Relaxed point defects in C2N9B9 (Pm)

Each is one defect in a periodic cell, named by the atoms that it adds and removes. Nearby atoms may have rearranged, and its site needn't be the most stable one. Unless it was free, the lattice is the bulk crystal's, which may come from another functional.

N in place of one C atom (B81C17N82, charge -1), loosely relaxed in r2SCAN+rVV10:
180
Lattice="-4.3483 0 9.8028 11.5288 0 3.2431 0 12.4888 0" pbc="T T T"
B 8.611 -0.001 3.236
N 7.902 1.249 3.245
C 10.827 1.209 3.21
N 10.118 2.443 3.22
B 8.659 2.468 3.238
N 7.942 3.73 3.245
B 10.825 3.722 3.225
B 8.655 4.986 3.241
N 10.094 4.979 3.231
N 7.939 6.244 3.243
B 10.812 6.242 3.234
B 8.656 7.5 3.236
N 10.096 7.507 3.228
N 7.941 8.755 3.235
B 10.826 8.764 3.221
B 8.656 10.017 3.226
N 10.115 10.041 3.206
N 7.901 11.239 3.235
C 10.829 11.274 3.199
C 10.115 12.487 3.203
C -0.052 0 3.272
N 1.369 0.001 3.284
B 4.298 0 3.275
N 5.741 0 3.265
C -0.746 1.222 3.268
B 2.122 1.25 3.282
N 3.572 1.244 3.276
B 6.464 1.248 3.262
B 0.007 2.524 3.28
N 1.442 2.513 3.283
B 4.306 2.494 3.274
N 5.75 2.497 3.265
B 6.493 3.737 3.26
N -0.72 3.76 3.273
B 2.165 3.755 3.281
N 3.604 3.751 3.274
B -0.003 5.004 3.28
N 1.441 5.001 3.277
B 4.333 4.995 3.272
N 5.777 4.992 3.262
N -0.727 6.245 3.276
B 2.167 6.245 3.28
N 3.611 6.244 3.273
B 6.497 6.243 3.257
B -0.002 7.486 3.282
N 1.442 7.488 3.28
B 4.333 7.494 3.272
N 5.777 7.495 3.259
N -0.721 8.728 3.276
B 2.164 8.734 3.285
N 3.603 8.737 3.276
B 6.491 8.751 3.253
B 0.006 9.965 3.282
N 1.441 9.976 3.288
B 4.304 9.995 3.273
N 5.748 9.991 3.259
B 2.12 11.239 3.283
N 3.57 11.245 3.276
B 6.464 11.239 3.257
C -0.747 11.267 3.266
C -1.516 0.027 6.536
B 2.845 0.004 6.546
N 4.29 0.001 6.528
B 7.157 -0.001 6.525
C 8.663 -0.001 6.491
C -2.197 1.229 6.487
B 5.013 1.249 6.532
N 6.451 1.249 6.516
C 9.376 1.212 6.503
N 8.668 2.445 6.504
B -1.455 2.511 6.53
B 2.854 2.496 6.545
N 4.3 2.499 6.53
B 7.208 2.467 6.525
B 5.042 3.739 6.529
N 6.492 3.731 6.518
B 9.373 3.724 6.519
N -2.17 3.767 6.518
N 2.151 3.752 6.545
B -1.458 5.001 6.541
N -0.01 5.004 6.549
B 2.878 4.996 6.538
N 4.325 4.994 6.524
B 7.202 4.987 6.521
N 8.643 4.981 6.516
N -2.179 6.247 6.543
B 0.711 6.249 6.549
N 2.16 6.247 6.538
B 5.044 6.245 6.522
N 6.488 6.246 6.514
B 9.359 6.244 6.522
B 2.88 7.497 6.535
N 4.326 7.497 6.519
B 7.204 7.503 6.516
N 8.645 7.509 6.514
N -2.175 8.728 6.548
N 2.152 8.74 6.541
B 5.037 8.754 6.519
N 6.489 8.756 6.506
B 9.372 8.767 6.518
B 2.848 9.999 6.54
N 4.295 9.994 6.519
B 7.204 10.019 6.508
N 8.664 10.045 6.497
B 5.011 11.241 6.522
N 6.449 11.239 6.499
C -2.196 11.262 6.53
N 2.116 11.251 6.549
C 9.376 11.276 6.498
N -0.086 0.013 6.579
N 2.123 1.248 6.551
B 0.668 1.253 6.568
N -0.011 2.513 6.571
B 0.707 3.754 6.559
B -1.46 7.494 6.551
N -0.011 7.491 6.551
B 0.707 8.743 6.557
B -1.46 9.991 6.555
N -0.008 9.979 6.571
B 0.659 11.245 6.568
N 7.929 1.211 9.478
B 5.723 0 9.724
N 4.994 1.248 9.742
N 7.216 2.447 9.719
C 7.907 11.297 9.731
C 7.206 12.485 9.661
C -3.643 1.22 9.762
B -0.778 1.248 9.791
N 0.671 1.242 9.796
B 3.568 1.246 9.777
B -2.889 2.522 9.783
N -1.456 2.513 9.816
B 1.406 2.492 9.801
N 2.848 2.494 9.792
B 5.768 2.459 9.754
N 0.704 3.75 9.811
B 3.596 3.731 9.792
N 5.045 3.726 9.782
B 7.924 3.713 9.758
N -3.618 3.759 9.795
B -0.734 3.753 9.816
B -2.899 5.001 9.806
N -1.457 5 9.819
B 1.436 4.991 9.808
N 2.879 4.989 9.794
B 5.755 4.981 9.78
N 7.192 4.977 9.779
N -3.624 6.243 9.802
B -0.73 6.242 9.82
N 0.714 6.241 9.816
B 3.599 6.24 9.786
N 5.039 6.24 9.774
B 7.91 6.244 9.783
B -2.898 7.483 9.806
N -1.456 7.484 9.824
B 1.434 7.49 9.809
N 2.876 7.49 9.788
B 5.752 7.5 9.771
N 7.19 7.508 9.773
N -3.618 8.726 9.79
B -0.733 8.732 9.826
N 0.706 8.733 9.82
B 3.59 8.747 9.779
N 5.036 8.752 9.761
B 7.922 8.772 9.777
B -2.889 9.964 9.791
N -1.455 9.97 9.835
B 1.407 9.992 9.804
N 2.85 9.99 9.786
B 5.754 10.017 9.756
N 7.205 10.048 9.754
B -0.779 11.235 9.803
N 0.67 11.241 9.804
B 3.568 11.239 9.777
N 5.003 11.236 9.751
C -3.642 11.264 9.774
C -2.947 12.486 9.772
N -1.53 12.486 9.799
B 1.398 12.485 9.795
N 2.837 12.486 9.785

N in place of one C atom (B162C35N163, charge +1), loosely relaxed in r2SCAN+rVV10:
360
Lattice="7.1805 0 13.0459 4.3483 12.4888 -9.8028 -4.3483 12.4888 9.8028" pbc="T T T"
C 3.6 11.266 -6.525
C 4.296 12.489 -6.523
N 5.714 12.489 -6.513
C 3.6 13.712 -6.525
N 2.173 6.246 -3.273
B 2.899 7.48 -3.267
N 2.175 8.732 -3.265
B 2.899 9.96 -3.255
N 4.328 9.977 -3.254
B 5.013 11.232 -3.253
N 6.456 11.243 -3.264
B 7.185 12.489 -3.265
B 5.013 13.745 -3.253
N 6.456 13.734 -3.264
B 2.899 15.018 -3.255
N 4.328 15.001 -3.254
N 2.175 16.246 -3.265
B 2.899 17.497 -3.267
N 2.173 18.731 -3.273
C 2.137 11.275 -3.249
C 2.849 12.489 -3.247
N 4.247 12.489 -3.242
C 2.137 13.703 -3.249
C 0.708 1.222 0.005
B 1.463 2.524 0.006
N 0.734 3.759 -0.005
B 1.453 5.001 -0.003
N 2.896 4.997 -0.006
N 0.727 6.243 -0.008
B 3.622 6.239 -0.005
B 1.453 7.481 -0.005
N 2.896 7.484 -0.007
B 5.787 7.487 -0.009
N 0.734 8.727 -0.01
B 3.62 8.728 -0.001
N 5.058 8.733 -0.009
B 1.463 9.96 -0.002
N 2.897 9.973 0.001
B 5.758 9.991 -0.007
N 7.201 9.988 -0.016
B 3.576 11.236 0.001
N 5.023 11.243 -0.007
B 7.913 11.238 -0.016
C 0.708 11.265 -0.014
C 1.403 12.489 -0.01
N 2.822 12.489 0.001
B 5.75 12.489 -0.005
N 7.192 12.489 -0.015
C 0.708 13.713 -0.014
B 3.576 13.741 0.001
N 5.023 13.734 -0.007
B 7.913 13.74 -0.016
B 1.463 15.018 -0.002
N 2.897 15.005 0.001
B 5.758 14.986 -0.007
N 7.201 14.99 -0.016
B 3.62 16.25 -0.002
N 5.058 16.245 -0.009
N 0.734 16.251 -0.011
B 1.453 17.497 -0.005
N 2.896 17.494 -0.008
B 5.787 17.49 -0.009
N 0.727 18.735 -0.008
B 3.623 18.738 -0.005
B 1.453 19.976 -0.003
N 2.896 19.981 -0.005
N 0.734 21.219 -0.004
B 1.463 22.454 0.006
C 0.708 23.755 0.006
B 6.497 6.244 3.25
N 5.778 7.495 3.249
B 6.493 8.751 3.249
N 7.943 8.757 3.241
N 5.75 9.991 3.25
B 8.658 10.018 3.24
B 6.463 11.239 3.249
N 7.903 11.239 3.238
B 8.61 12.489 3.24
C 10.117 12.489 3.223
B 6.463 13.738 3.25
N 7.903 13.738 3.238
N 5.75 14.987 3.25
B 8.658 14.959 3.24
B 6.493 16.227 3.249
N 7.943 16.221 3.241
N 5.778 17.482 3.249
B 6.497 18.734 3.25
B 2.12 1.251 3.279
B 0.007 2.527 3.274
N 1.441 2.514 3.279
N -0.722 3.762 3.263
B 2.165 3.757 3.269
N 3.603 3.751 3.262
B -0.002 5.006 3.263
N 1.441 5.002 3.262
B 4.333 4.996 3.259
N -0.728 6.246 3.258
B 2.168 6.246 3.261
N 3.611 6.245 3.256
B -0.002 7.486 3.261
N 1.441 7.489 3.259
B 4.334 7.494 3.257
N -0.722 8.729 3.259
B 2.166 8.734 3.265
N 3.604 8.738 3.257
B 0.007 9.964 3.266
N 1.442 9.976 3.27
B 4.305 9.995 3.259
B 2.121 11.239 3.269
N 3.571 11.245 3.26
C -0.748 11.267 3.263
C -0.052 12.489 3.265
N 1.368 12.489 3.276
B 4.298 12.489 3.261
N 5.742 12.489 3.252
C -0.748 13.711 3.263
B 2.121 13.739 3.269
N 3.571 13.732 3.26
B 0.007 15.013 3.266
N 1.442 15.002 3.27
B 4.305 14.983 3.258
N -0.722 16.249 3.258
B 2.166 16.244 3.264
N 3.604 16.24 3.257
B -0.002 17.492 3.261
N 1.441 17.489 3.259
B 4.334 17.484 3.257
N -0.728 18.732 3.258
B 2.168 18.732 3.261
N 3.612 18.733 3.256
B -0.002 19.971 3.263
N 1.441 19.976 3.262
B 4.333 19.982 3.259
N -0.722 21.216 3.263
B 2.165 21.22 3.27
N 3.603 21.226 3.262
B 0.007 22.451 3.274
N 1.441 22.463 3.279
B 2.12 23.726 3.279
B 2.849 2.496 6.533
N 4.291 2.498 6.522
B 5.037 3.738 6.52
N 6.487 3.731 6.51
B 0.71 3.759 6.54
N 2.146 3.752 6.531
N -0.011 5.002 6.531
B 2.88 4.996 6.528
N 4.322 4.994 6.519
B 7.201 4.986 6.511
B 0.718 6.248 6.532
N 2.16 6.245 6.526
B 5.045 6.244 6.519
N 6.486 6.244 6.511
B -1.449 7.486 6.533
N -0.008 7.489 6.531
B 2.882 7.495 6.528
N 4.325 7.496 6.52
B 7.203 7.499 6.511
N 8.643 7.507 6.505
N -2.17 8.727 6.531
B 0.716 8.735 6.537
N 2.154 8.738 6.531
B 5.04 8.751 6.521
N 6.49 8.757 6.513
B 9.373 8.761 6.507
B -1.442 9.964 6.54
N -0.008 9.975 6.544
B 2.852 9.996 6.532
N 4.298 9.992 6.525
B 7.204 10.017 6.508
N 8.664 10.043 6.504
B 0.669 11.239 6.544
N 2.119 11.245 6.536
B 5.008 11.239 6.523
N 6.449 11.24 6.518
C -2.196 11.266 6.538
C 9.375 11.274 6.505
C -1.501 12.489 6.541
B 2.843 12.489 6.535
N 4.288 12.489 6.529
B 7.155 12.489 6.503
C 8.661 12.489 6.496
C -2.196 13.712 6.538
B 0.669 13.739 6.544
N 2.119 13.733 6.536
B 5.008 13.738 6.523
N 6.449 13.738 6.518
C 9.375 13.703 6.505
N 8.664 14.935 6.504
B -1.442 15.014 6.54
N -0.008 15.002 6.544
B 2.852 14.982 6.532
N 4.298 14.986 6.524
B 7.204 14.96 6.508
B 0.716 16.243 6.537
N 2.154 16.239 6.53
B 5.04 16.227 6.521
N 6.49 16.22 6.513
B 9.373 16.216 6.507
N -2.17 16.251 6.531
B -1.449 17.491 6.533
N -0.008 17.489 6.531
B 2.882 17.483 6.528
N 4.325 17.481 6.52
B 7.203 17.478 6.511
N 8.644 17.471 6.505
B 0.718 18.73 6.531
N 2.16 18.733 6.526
B 5.045 18.733 6.519
N 6.486 18.733 6.511
N -0.011 19.976 6.532
B 2.88 19.981 6.528
N 4.322 19.984 6.519
B 7.201 19.991 6.51
B 0.71 21.218 6.54
N 2.145 21.226 6.531
B 5.037 21.239 6.519
N 6.487 21.247 6.509
B 2.849 22.481 6.533
N 4.291 22.48 6.522
N -0.082 12.489 6.552
N 5.003 1.251 9.774
N 7.218 2.448 9.769
B 5.759 2.472 9.777
B 3.596 3.742 9.787
N 5.045 3.736 9.778
B 7.925 3.727 9.776
N 2.882 5 9.786
B 5.758 4.991 9.782
N 7.198 4.988 9.776
B 7.914 6.248 9.779
N 0.718 6.251 9.793
B 3.602 6.251 9.789
N 5.045 6.252 9.783
B 1.439 7.5 9.797
N 2.884 7.504 9.79
B 5.758 7.506 9.788
N 7.198 7.521 9.782
B -0.728 8.737 9.806
N 0.712 8.744 9.799
B 3.597 8.757 9.795
N 5.051 8.768 9.791
B 7.929 8.767 9.788
N -1.45 9.979 9.813
B 1.414 10 9.803
N 2.865 10.001 9.797
B 5.757 10.02 9.8
N 7.222 10.076 9.792
B -0.772 11.241 9.814
N 0.681 11.247 9.806
B 3.574 11.246 9.805
N 5.03 11.251 9.801
C 7.923 11.283 9.799
C -2.946 12.489 9.811
N -1.525 12.489 9.821
B 1.404 12.489 9.808
N 2.855 12.489 9.804
B 5.724 12.489 9.818
N 7.21 12.489 9.799
B -0.772 13.737 9.814
N 0.681 13.731 9.806
B 3.574 13.731 9.806
N 5.03 13.727 9.802
C 7.923 13.694 9.799
N 7.222 14.901 9.793
N -1.45 14.999 9.813
B 1.414 14.978 9.803
N 2.865 14.977 9.797
B 5.757 14.958 9.8
B -0.728 16.241 9.805
N 0.712 16.233 9.799
B 3.597 16.221 9.795
N 5.051 16.21 9.791
B 7.93 16.211 9.789
B 1.439 17.478 9.796
N 2.884 17.473 9.79
B 5.758 17.472 9.788
N 7.198 17.457 9.782
N 0.718 18.727 9.793
B 3.602 18.727 9.789
N 5.045 18.725 9.783
B 7.914 18.73 9.78
N 2.882 19.978 9.786
B 5.758 19.986 9.782
N 7.197 19.99 9.776
B 3.596 21.235 9.787
N 5.045 21.241 9.778
B 7.925 21.25 9.776
B 5.759 22.505 9.776
N 7.218 22.529 9.769
N 5.003 23.727 9.774
C 6.481 1.213 13.038
N 5.771 2.445 13.037
B 6.479 3.724 13.043
B 4.308 4.988 13.046
N 5.749 4.98 13.041
N 3.591 6.245 13.045
B 6.465 6.243 13.043
B 4.307 7.501 13.046
N 5.749 7.508 13.039
N 3.595 8.758 13.044
B 6.479 8.761 13.039
B 4.308 10.019 13.041
N 5.772 10.043 13.025
N 3.553 11.24 13.039
C 6.481 11.274 13.022
B 4.259 12.489 13.041
C 5.768 12.489 13.008
N 3.553 13.738 13.039
C 6.481 13.704 13.022
N 5.772 14.935 13.025
B 4.308 14.959 13.041
N 3.595 16.22 13.044
B 6.479 16.217 13.039
B 4.307 17.477 13.046
N 5.749 17.47 13.04
N 3.591 18.733 13.045
B 6.465 18.735 13.043
B 4.308 19.99 13.046
N 5.749 19.997 13.041
B 6.479 21.253 13.043
N 5.771 22.532 13.036
C 6.481 23.764 13.038
N 1.429 7.497 13.053
B 2.143 8.751 13.055
B -0.045 9.995 13.067
N 1.4 9.992 13.057
N -0.78 11.245 13.072
B 2.112 11.24 13.057
B -0.053 12.489 13.071
N 1.391 12.489 13.06
N -0.78 13.733 13.072
B 2.112 13.738 13.057
B -0.045 14.983 13.067
N 1.4 14.986 13.057
B 2.143 16.227 13.055
N 1.429 17.481 13.053
B 5.011 6.247 16.308
N 4.294 7.509 16.307
B 5.023 8.765 16.307
B 2.853 10.02 16.309
N 4.315 10.044 16.3
B 0.656 11.24 16.324
N 2.095 11.24 16.309
C 5.025 11.276 16.298
N -0.071 12.489 16.328
B 2.804 12.489 16.311
C 4.312 12.489 16.288
B 0.656 13.738 16.324
N 2.095 13.738 16.309
C 5.025 13.702 16.299
N 4.314 14.934 16.3
B 2.853 14.958 16.31
B 5.023 16.213 16.307
N 4.294 17.469 16.307
B 5.011 18.731 16.308
C 3.579 11.274 19.572
B 1.361 12.489 19.58
C 2.868 12.489 19.56
C 3.579 13.703 19.572

B in place of one C atom (B163C35N162, charge -1), relaxed in r2SCAN+rVV10:
360
Lattice="7.1805 0 13.0459 4.3483 12.4888 -9.8028 -4.3483 12.4888 9.8028" pbc="T T T"
C 3.604 11.268 -6.524
C 4.297 12.49 -6.521
N 5.718 12.489 -6.514
C 3.602 13.711 -6.524
N 2.171 6.24 -3.274
B 2.896 7.485 -3.271
N 2.178 8.721 -3.274
B 2.901 9.972 -3.263
N 4.347 9.972 -3.258
B 5.032 11.234 -3.257
N 6.486 11.241 -3.271
C 2.156 11.258 -3.258
B 7.206 12.487 -3.271
B 5.034 13.738 -3.256
N 6.488 13.733 -3.271
N 4.371 15.012 -3.256
N 2.18 16.258 -3.263
B 2.895 17.491 -3.267
N 2.172 18.743 -3.274
C 2.866 12.492 -3.246
N 4.299 12.48 -3.243
C 2.216 13.714 -3.235
B 2.928 15.008 -3.247
C 0.699 1.223 0.012
B 1.452 2.526 0.013
N 0.724 3.762 0.003
B 1.442 5.007 0.002
N 2.884 5.003 -0.001
N 0.717 6.246 -0.004
B 3.608 6.249 -0.001
B 1.441 7.488 -0.002
N 2.882 7.491 -0.001
B 5.772 7.499 -0.007
N 0.722 8.731 -0.004
B 3.606 8.738 0.005
N 5.044 8.742 -0.002
B 1.451 9.967 0.003
N 2.884 9.977 0.019
B 5.744 9.999 -0.004
N 7.189 9.996 -0.013
B 3.561 11.241 0.008
N 5.012 11.247 0.001
B 7.902 11.243 -0.014
C 0.697 11.269 0.006
C 1.393 12.49 0.008
N 2.811 12.49 0.023
B 5.737 12.49 -0.004
N 7.182 12.491 -0.012
C 0.697 13.711 0.008
B 3.562 13.739 0.005
N 5.013 13.733 -0.001
B 7.903 13.738 -0.014
B 1.452 15.012 0.005
N 2.885 15.003 0.023
B 5.745 14.981 -0.004
N 7.19 14.985 -0.013
N 0.723 16.249 0.002
B 3.607 16.242 0.009
N 5.046 16.239 0.001
B 1.442 17.49 0.002
N 2.884 17.489 0.005
B 5.775 17.481 -0.005
N 0.716 18.732 -0.001
B 3.61 18.73 0.002
B 1.441 19.971 0.003
N 2.883 19.975 0.001
N 0.723 21.216 0.002
B 1.451 22.452 0.012
C 0.698 23.755 0.011
N 7.938 8.756 3.249
C 10.11 12.489 3.233
B 2.12 1.251 3.283
B 0.007 2.524 3.286
N 1.442 2.514 3.283
N -0.719 3.761 3.276
B 2.165 3.755 3.277
N 3.603 3.752 3.266
B -0.001 5.003 3.276
N 1.442 5.001 3.269
B 4.332 4.995 3.263
N -0.724 6.245 3.27
B 2.168 6.244 3.269
N 3.611 6.245 3.262
B 6.494 6.244 3.253
B 0 7.484 3.273
N 1.443 7.488 3.269
B 4.332 7.493 3.264
N 5.775 7.496 3.255
N -0.718 8.728 3.271
B 2.166 8.733 3.276
N 3.604 8.738 3.268
B 6.489 8.751 3.258
B 0.01 9.964 3.281
N 1.443 9.975 3.285
B 4.304 9.995 3.272
N 5.747 9.991 3.262
B 8.652 10.018 3.251
B 2.122 11.239 3.286
N 3.571 11.245 3.278
B 6.46 11.239 3.266
N 7.898 11.24 3.252
C -0.743 11.267 3.28
C -0.048 12.489 3.284
N 1.37 12.489 3.296
B 4.297 12.489 3.279
N 5.74 12.489 3.269
B 8.604 12.489 3.257
C -0.744 13.711 3.282
B 2.123 13.74 3.287
N 3.571 13.733 3.28
B 6.46 13.739 3.268
N 7.898 13.739 3.254
B 0.01 15.014 3.283
N 1.444 15.003 3.289
B 4.304 14.983 3.276
N 5.748 14.987 3.266
B 8.652 14.96 3.255
N -0.718 16.25 3.273
B 2.167 16.245 3.28
N 3.604 16.241 3.274
B 6.489 16.228 3.263
N 7.939 16.222 3.254
B 0.001 17.494 3.273
N 1.443 17.49 3.272
B 4.333 17.485 3.269
N 5.775 17.483 3.261
N -0.724 18.734 3.268
B 2.168 18.734 3.272
N 3.612 18.734 3.266
B 6.495 18.735 3.258
B 0 19.975 3.273
N 1.443 19.978 3.27
B 4.332 19.984 3.266
N -0.718 21.218 3.272
B 2.166 21.223 3.276
N 3.604 21.227 3.267
B 0.008 22.455 3.283
N 1.443 22.465 3.282
B 2.12 23.729 3.283
B 2.865 2.495 6.527
N 4.31 2.499 6.518
B 5.049 3.739 6.518
N 6.498 3.732 6.512
B 0.73 3.761 6.536
N 2.171 3.757 6.524
N -0.002 5.006 6.53
B 2.893 4.999 6.524
N 4.336 4.995 6.516
B 7.209 4.989 6.514
B 0.72 6.245 6.531
N 2.167 6.247 6.523
B 5.053 6.246 6.518
N 6.494 6.245 6.512
B -1.451 7.488 6.534
N -0.007 7.492 6.531
B 2.887 7.495 6.526
N 4.331 7.496 6.516
B 7.208 7.502 6.517
N 8.649 7.509 6.513
N -2.171 8.735 6.533
B 0.717 8.735 6.54
N 2.156 8.739 6.53
B 5.045 8.752 6.522
N 6.494 8.756 6.514
B 9.376 8.767 6.52
B -1.442 9.968 6.545
N -0.008 9.978 6.549
B 2.857 9.996 6.535
N 4.3 9.991 6.523
B 7.208 10.02 6.523
N 8.668 10.044 6.512
N 2.121 11.246 6.54
B 5.015 11.24 6.533
N 6.452 11.239 6.519
C -2.198 11.27 6.545
C 9.377 11.277 6.518
C -1.502 12.491 6.549
B 2.85 12.49 6.544
N 4.292 12.489 6.534
B 7.158 12.49 6.547
C 8.665 12.489 6.511
C -2.198 13.713 6.546
N 2.121 13.733 6.542
B 5.015 13.739 6.538
N 6.451 13.739 6.522
C 9.376 13.702 6.519
N 8.667 14.935 6.516
B -1.443 15.014 6.547
B 2.857 14.983 6.54
N 4.3 14.988 6.529
B 7.207 14.958 6.533
N -2.172 16.248 6.536
B 0.717 16.245 6.543
N 2.155 16.241 6.535
B 5.044 16.227 6.53
N 6.493 16.223 6.521
B 9.375 16.212 6.527
B -1.451 17.493 6.536
N -0.007 17.489 6.534
B 2.886 17.485 6.532
N 4.329 17.484 6.523
B 7.207 17.476 6.526
N 8.647 17.47 6.52
B 0.719 18.735 6.533
N 2.165 18.734 6.527
B 5.05 18.734 6.524
N 6.492 18.734 6.518
N -0.006 19.975 6.531
B 2.886 19.983 6.528
N 4.331 19.985 6.52
B 7.208 19.989 6.519
B 0.717 21.224 6.537
N 2.16 21.225 6.528
B 5.048 21.239 6.521
B 2.863 22.482 6.529
N 4.308 22.478 6.52
B 0.672 11.24 6.551
N -0.082 12.49 6.56
B 0.672 13.74 6.552
N -0.008 15.003 6.551
C 7.179 12.434 9.731
N 4.994 1.25 9.778
N 7.212 2.444 9.774
B 5.75 2.469 9.78
B 3.584 3.735 9.788
N 5.035 3.728 9.78
B 7.922 3.722 9.779
N 2.87 4.989 9.788
B 5.749 4.982 9.78
N 7.19 4.973 9.775
N 0.705 6.241 9.799
B 3.589 6.239 9.786
N 5.031 6.235 9.778
B 7.909 6.236 9.775
B 1.425 7.489 9.797
N 2.867 7.488 9.786
B 5.749 7.491 9.775
N 7.189 7.491 9.77
B -0.742 8.73 9.81
N 0.694 8.733 9.801
B 3.582 8.744 9.784
N 5.029 8.741 9.772
B 7.922 8.749 9.771
N -1.464 9.974 9.818
B 1.394 9.991 9.801
N 2.833 9.982 9.788
B 5.749 10.006 9.766
N 7.207 10.01 9.76
B -0.784 11.238 9.817
N 0.662 11.244 9.805
B 3.548 11.231 9.783
N 4.975 11.218 9.764
C 7.913 11.26 9.76
C -2.955 12.489 9.817
N -1.537 12.489 9.826
B 1.393 12.489 9.803
N 2.831 12.488 9.787
B 5.7 12.466 9.756
B -0.783 13.74 9.817
N 0.663 13.733 9.805
B 3.564 13.74 9.781
N 4.992 13.74 9.761
B 7.91 13.729 9.774
N -1.463 15.004 9.818
B 1.4 14.984 9.8
N 2.838 14.99 9.786
B 5.742 14.984 9.767
N 7.174 15.008 9.766
B -0.74 16.247 9.809
N 0.696 16.244 9.8
B 3.575 16.237 9.783
N 5.013 16.246 9.771
B 7.908 16.238 9.778
B 1.422 17.491 9.795
N 2.86 17.494 9.785
B 5.744 17.493 9.776
N 7.186 17.505 9.772
N 0.701 18.74 9.796
B 3.585 18.742 9.784
N 5.026 18.751 9.776
B 7.907 18.752 9.776
N 2.866 19.993 9.786
B 5.747 20.002 9.779
N 7.188 20.016 9.774
B 3.583 21.247 9.787
N 5.033 21.256 9.778
B 7.922 21.263 9.778
B 5.749 22.515 9.778
N 7.211 22.541 9.772
N 4.994 23.734 9.777
C 6.473 1.214 13.047
N 5.764 2.447 13.047
N 5.742 4.982 13.048
B 6.457 6.247 13.046
B 4.302 7.503 13.049
N 5.741 7.51 13.043
N 3.589 8.758 13.047
B 6.47 8.767 13.04
B 4.304 10.021 13.043
N 5.762 10.045 13.037
N 3.548 11.241 13.045
C 6.473 11.278 13.038
B 4.256 12.49 13.047
C 5.761 12.49 13.032
N 3.548 13.738 13.048
C 6.473 13.702 13.042
N 5.762 14.934 13.043
B 4.304 14.958 13.046
N 3.588 16.22 13.048
B 6.471 16.212 13.042
B 4.302 17.475 13.047
N 5.741 17.469 13.043
N 3.586 18.733 13.049
B 6.456 18.731 13.045
N 5.741 19.996 13.046
B 6.47 21.251 13.05
N 5.763 22.532 13.045
C 6.473 23.764 13.046
B 6.47 3.726 13.052
B 4.302 4.99 13.055
N 3.587 6.246 13.052
N 1.427 7.497 13.059
B 2.141 8.753 13.057
B -0.045 9.996 13.07
N 1.398 9.992 13.059
N -0.779 11.246 13.074
B 2.111 11.241 13.057
B -0.053 12.49 13.073
N 1.389 12.49 13.062
N -0.779 13.733 13.074
B 2.111 13.739 13.058
B -0.046 14.983 13.07
N 1.397 14.987 13.059
B 2.14 16.226 13.056
N 1.426 17.482 13.056
B 4.302 19.989 13.051
B 5.014 6.243 16.323
N 4.3 7.508 16.317
N 2.149 8.757 16.317
B 5.029 8.763 16.318
B 2.862 10.019 16.316
N 4.322 10.043 16.311
B 0.671 11.238 16.324
N 2.109 11.24 16.314
C 5.032 11.275 16.313
N -0.046 12.488 16.325
B 2.814 12.489 16.318
C 4.32 12.489 16.301
B 0.671 13.738 16.323
N 2.109 13.738 16.314
C 5.032 13.702 16.313
N 4.322 14.935 16.312
B 2.862 14.959 16.315
B 5.029 16.214 16.317
N 4.301 17.47 16.314
B 5.015 18.734 16.318
C 3.575 11.28 19.577
B 1.354 12.491 19.584
C 2.862 12.492 19.565
C 3.576 13.704 19.578
